Relaxed surfaces of YSiBe (P63/mmc)

Miller indices refer to the conventional cell with roughly a = 3.9 Å, c = 15.6 Å. A slab's termination, or an adsorbate's site, needn't be the most stable one. Unless it was free, the lattice is the bulk crystal's, which may come from another functional.

A (10-14) slab (20 Be, 20 Si and 20 Y atoms), relaxed in PBEsol:
60
Lattice="3.8552 0 0 0 20.7405 0 0 0 26.4033" pbc="T T F"
Si 0 15.174 7.776
Si 1.928 20.337 7.765
Be 0 4.79 7.874
Be 1.928 10.008 7.892
Y 0 1.686 8.074
Y 1.928 17.291 8.092
Y 1.928 6.938 8.156
Y 0 12.185 8.151
Si 1.928 3.957 8.408
Si 0 9.181 8.464
Be 0 19.564 8.526
Be 1.928 14.432 8.575
Be 1.928 2.536 10.172
Be 0 7.711 10.187
Si 1.928 12.91 10.237
Si 0 18.086 10.218
Y 0 4.794 10.639
Y 1.928 9.981 10.665
Y 0 15.141 10.692
Y 1.928 20.316 10.666
Si 0 1.832 11.032
Si 1.928 7.047 11.08
Be 0 12.225 11.11
Be 1.928 17.363 11.066
Be 1.928 5.574 12.74
Be 0 0.447 12.776
Si 0 10.765 12.781
Si 1.928 15.978 12.801
Y 1.928 2.668 13.158
Y 0 7.842 13.202
Y 1.928 13.015 13.245
Y 0 18.212 13.202
Si 0 4.919 13.622
Be 0 15.236 13.627
Si 1.928 20.446 13.603
Be 1.928 10.11 13.664
Be 0 3.459 15.293
Si 1.928 8.637 15.323
Be 1.928 19.062 15.338
Si 0 13.852 15.371
Y 0 0.543 15.711
Y 1.928 5.702 15.738
Y 1.928 16.108 15.737
Y 0 10.89 15.764
Si 1.928 2.774 16.166
Be 0 7.973 16.216
Be 1.928 13.148 16.232
Si 0 18.338 16.186
Be 1.928 1.252 17.828
Si 0 6.503 17.94
Be 0 16.86 17.877
Si 1.928 11.727 17.996
Y 1.928 8.746 18.248
Y 0 3.499 18.252
Y 0 13.998 18.329
Y 1.928 19.133 18.311
Be 1.928 5.676 18.511
Be 0 10.894 18.529
Si 0 0.51 18.627
Si 1.928 16.088 18.638

A (0001) slab (4 Be, 4 Si and 4 Y atoms), relaxed in PBEsol with the first 6 atoms held:
12
Lattice="3.8552 0 0 -1.9276 3.3387 0 0 0 29.2116" pbc="T T F"
Y 0 0 11.617
Be 1.928 1.113 13.627
Si 0 2.226 13.589
Y 0 0 15.584
Be 1.928 1.113 17.542
Si 0 2.226 17.58
Y 0 0 7.709
Si 1.928 1.113 9.639
Be 0 2.226 9.552
Y 0 0 19.617
Si 1.928 1.113 21.33
Be 0 2.226 21.458

A (11-28) slab (32 Be, 32 Si and 32 Y atoms), relaxed in PBEsol:
96
Lattice="6.6773 0 0 0 22.1273 0 0 0 25.0135" pbc="T T F"
Si 1.11 8.511 7.641
Si 5.567 19.575 7.641
Y 6.626 0.151 7.735
Si 5.548 2.983 7.667
Y 6.624 5.684 7.746
Y 0.051 11.214 7.735
Si 1.129 14.047 7.667
Y 0.054 16.748 7.746
Be 0.987 2.906 7.891
Be 5.675 8.463 7.919
Be 5.69 13.97 7.891
Be 1.002 19.526 7.919
Si 2.249 1.522 8.989
Be 4.472 1.588 9.042
Be 2.188 7.127 9.03
Si 4.414 7.065 9.012
Si 4.428 12.586 8.989
Be 2.205 12.652 9.042
Si 2.263 18.129 9.012
Be 4.489 18.191 9.03
Y 3.359 4.287 9.06
Y 3.297 9.821 9.057
Y 3.318 15.351 9.06
Y 3.381 20.884 9.057
Be 1.119 0.191 10.394
Si 5.562 0.231 10.435
Si 1.109 5.742 10.402
Be 5.554 5.778 10.446
Si 1.115 11.295 10.435
Be 5.558 11.255 10.394
Be 1.123 16.842 10.446
Si 5.568 16.806 10.402
Y 0.008 2.985 10.482
Y 6.664 8.52 10.486
Y 6.669 14.048 10.482
Y 0.014 19.584 10.486
Y 3.339 1.655 11.792
Be 2.219 4.44 11.823
Si 4.442 4.402 11.791
Y 3.327 7.187 11.799
Be 2.22 9.912 11.774
Si 4.441 9.961 11.821
Y 3.339 12.718 11.792
Si 2.236 15.465 11.791
Be 4.458 15.504 11.823
Y 3.35 18.251 11.799
Si 2.236 21.025 11.821
Be 4.457 20.975 11.774
Y 0 0.323 13.222
Si 1.103 3.079 13.192
Be 5.559 3.129 13.239
Y 6.666 5.854 13.214
Si 1.103 8.639 13.222
Be 5.558 8.6 13.19
Y 0 11.386 13.222
Si 5.575 14.143 13.192
Be 1.119 14.193 13.239
Y 0.011 16.917 13.214
Be 1.12 19.664 13.19
Si 5.574 19.702 13.222
Y 3.325 4.52 14.528
Y 3.347 10.056 14.532
Y 3.352 15.584 14.528
Y 3.331 21.12 14.532
Si 4.454 1.746 14.578
Be 2.22 1.786 14.619
Be 2.216 7.262 14.567
Si 4.448 7.298 14.612
Si 2.223 12.809 14.578
Be 4.458 12.85 14.619
Be 4.462 18.326 14.567
Si 2.23 18.362 14.612
Be 5.544 0.389 15.971
Si 1.089 0.455 16.025
Y 6.635 3.22 15.956
Be 5.527 5.914 15.984
Si 1.076 5.975 16.002
Y 0.021 8.753 15.953
Be 1.133 11.452 15.971
Si 5.588 11.518 16.025
Y 0.042 14.284 15.956
Be 1.15 16.977 15.984
Si 5.602 17.039 16.002
Y 6.657 19.817 15.953
Be 2.336 4.578 17.094
Be 4.326 10.135 17.123
Be 4.341 15.642 17.094
Be 2.351 21.198 17.123
Y 3.39 1.826 17.279
Y 3.285 7.356 17.268
Si 2.21 10.057 17.347
Y 3.287 12.89 17.279
Y 3.393 18.42 17.268
Si 4.468 21.121 17.347
Si 4.449 4.53 17.373
Si 2.229 15.593 17.373

A (10-12) slab (16 Be, 16 Si and 16 Y atoms), relaxed in PBEsol:
48
Lattice="3.8552 0 0 0 17.2164 0 0 0 27.6093" pbc="T T F"
Y 0 3.47 7.84
Si 1.928 1.425 7.997
Be 0 9.785 8.05
Si 1.928 9.473 8.82
Be 0 0.97 9.006
Y 1.928 15.948 9.25
Y 0 7.206 9.29
Si 1.928 5.017 9.402
Be 0 13.854 9.644
Si 1.928 13.26 10.441
Be 0 4.565 10.476
Y 0 10.986 10.692
Y 1.928 2.332 10.788
Be 1.928 8.725 10.944
Si 0 0.048 11.031
Si 0 8.271 11.972
Be 1.928 16.897 12.064
Y 1.928 6.011 12.234
Y 0 14.628 12.33
Be 1.928 12.298 12.465
Si 0 3.77 12.559
Si 0 11.929 13.505
Be 1.928 3.318 13.568
Y 0 1.073 13.845
Y 1.928 9.669 13.764
Be 0 7.424 14.042
Si 1.928 16.03 14.104
Si 1.928 6.972 15.05
Be 0 15.66 15.145
Y 1.928 13.331 15.279
Y 0 4.731 15.376
Be 0 11.061 15.545
Si 1.928 2.471 15.637
Si 1.928 10.694 16.578
Be 0 2.017 16.665
Y 0 8.41 16.821
Y 1.928 16.973 16.917
Be 1.928 6.177 17.133
Si 0 14.698 17.168
Be 1.928 14.105 17.965
Si 0 5.725 18.207
Y 1.928 3.536 18.32
Y 0 12.011 18.36
Be 1.928 9.771 18.604
Si 0 1.269 18.789
Be 1.928 0.957 19.559
Si 0 9.317 19.612
Y 1.928 7.272 19.77
